Relaxed point defects in N10Hf2Sc3Ga4Na (P3m1)

Each is one defect in a periodic cell, named by the atoms that it adds and removes. Nearby atoms may have rearranged, and its site needn't be the most stable one. Unless it was free, the lattice is the bulk crystal's, which may come from another functional.

One interstitial He atom (Ga28HeHf14N70Na7Sc21), relaxed in r2SCAN with the lattice free:
141
Lattice="6.412 5.553 0 -4.809 -13.8824 0 -12.824 -11.1059 -26.5408" pbc="T T T"
N -12.82 -20.358 -26.514
N -14.423 -17.581 -26.514
N -12.823 -14.809 -26.514
N -9.616 -14.809 -26.514
N -11.223 -12.029 -26.514
N -9.619 -9.252 -26.514
N -11.22 -17.583 -26.398
Hf -14.424 -21.285 -25.559
Hf -12.823 -12.957 -25.559
Hf -9.617 -12.955 -25.567
Hf -8.015 -10.177 -25.559
Hf -12.83 -18.512 -25.537
Hf -11.219 -15.724 -25.537
Hf -11.213 -10.183 -25.537
N -14.427 -19.433 -24.086
N -12.834 -16.651 -24.072
N -9.605 -16.651 -24.072
N -11.219 -13.88 -24.086
N -9.616 -11.106 -24.086
N -8.014 -8.328 -24.089
N -6.411 -5.564 -24.072
Sc -12.82 -20.361 -22.842
Sc -11.22 -17.583 -22.837
Sc -12.825 -14.808 -22.842
Sc -9.614 -14.806 -22.843
Sc -11.221 -12.033 -22.843
Sc -8.016 -12.028 -22.843
Sc -9.617 -9.25 -22.842
N -14.424 -21.284 -21.5
N -12.822 -18.508 -21.502
N -11.22 -15.733 -21.502
N -9.617 -12.955 -21.501
N -8.015 -10.178 -21.5
N -6.411 -7.404 -21.5
N -4.808 -4.625 -21.502
Sc -9.616 -16.657 -20.254
Sc -11.22 -13.881 -20.255
Sc -8.013 -13.881 -20.255
Sc -9.617 -11.104 -20.255
Sc -6.411 -11.104 -20.254
Sc -8.014 -8.328 -20.255
Sc -6.411 -5.552 -20.254
N -12.822 -20.359 -18.908
N -11.22 -17.583 -18.909
N -9.617 -14.807 -18.909
N -8.014 -12.03 -18.909
N -6.411 -9.254 -18.908
N -4.808 -6.477 -18.909
N -3.205 -3.7 -18.908
Sc -11.22 -15.732 -17.669
Sc -8.014 -15.732 -17.669
Sc -9.617 -12.955 -17.669
Sc -6.411 -12.956 -17.669
Sc -8.014 -10.179 -17.669
Sc -6.411 -7.403 -17.669
Sc -4.808 -4.626 -17.669
N -9.617 -16.657 -16.323
N -8.014 -13.881 -16.323
N -6.411 -11.104 -16.323
N -8.014 -8.328 -16.323
N -4.808 -8.328 -16.323
N -6.411 -5.551 -16.323
N -3.205 -5.551 -16.323
Hf -9.617 -14.806 -14.941
Hf -6.411 -14.806 -14.941
Hf -8.014 -12.03 -14.941
Hf -4.808 -12.03 -14.941
Hf -6.411 -9.253 -14.941
Hf -4.808 -6.477 -14.941
Hf -3.205 -3.7 -14.941
N -8.014 -15.732 -13.954
N -6.411 -12.955 -13.953
N -8.014 -10.179 -13.954
N -4.808 -10.179 -13.953
N -6.411 -7.402 -13.954
N -3.205 -7.402 -13.954
N -4.808 -4.626 -13.953
Ga -8.014 -15.732 -11.977
Ga -6.411 -12.955 -11.976
Ga -4.808 -10.179 -11.976
Ga -6.411 -7.402 -11.977
Ga -3.205 -7.402 -11.977
Ga -4.808 -4.626 -11.976
Ga -1.602 -4.626 -11.977
N -6.411 -14.806 -11.4
N -8.014 -12.03 -11.4
N -4.808 -12.03 -11.398
N -6.411 -9.253 -11.4
N -3.205 -9.253 -11.4
N -4.808 -6.477 -11.4
N -3.205 -3.7 -11.4
Ga -6.411 -14.806 -9.404
Ga -4.808 -12.03 -9.401
Ga -3.204 -9.253 -9.405
Ga -4.808 -6.477 -9.405
Ga -1.602 -6.477 -9.405
Ga -3.205 -3.701 -9.404
Ga 0.001 -3.7 -9.404
N -8.014 -15.732 -8.826
N -6.412 -12.956 -8.825
N -4.808 -10.177 -8.825
N -3.205 -7.402 -8.826
N -1.602 -4.626 -8.826
N 0.001 -1.849 -8.826
N 1.605 0.926 -8.825
Ga -6.415 -12.957 -6.829
Ga -4.807 -10.175 -6.829
Ga -1.601 -10.179 -6.829
Ga -3.205 -7.402 -6.83
Ga -1.602 -4.625 -6.829
Ga 0.001 -1.85 -6.829
Ga 1.608 0.924 -6.829
N -6.411 -14.808 -6.253
N -4.808 -12.03 -6.269
N -3.202 -9.252 -6.252
N -1.605 -6.475 -6.252
N -3.203 -3.699 -6.253
N 0 -3.7 -6.253
N 1.604 -0.927 -6.252
Ga -6.414 -14.805 -4.258
Ga -4.808 -12.03 -4.287
Ga -3.205 -9.25 -4.256
Ga -1.604 -6.479 -4.256
Ga 0.004 -3.699 -4.258
Ga 1.607 -0.925 -4.256
Ga 3.208 1.849 -4.258
N -1.599 -10.178 -3.598
N -3.205 -7.402 -3.592
N -0.002 -7.403 -3.622
N -1.604 -4.624 -3.598
N 1.605 -4.623 -3.622
N 0.001 -1.852 -3.598
N 1.606 0.925 -3.622
He -4.808 -12.03 -2
Na -3.095 -11.041 -1.876
Na -1.588 -8.305 -1.881
Na -0.109 -5.488 -1.876
Na 1.617 -2.798 -1.881
Na 0.002 -0.125 -1.876
Na 3.181 0.002 -1.881
Na 4.81 2.778 -1.882
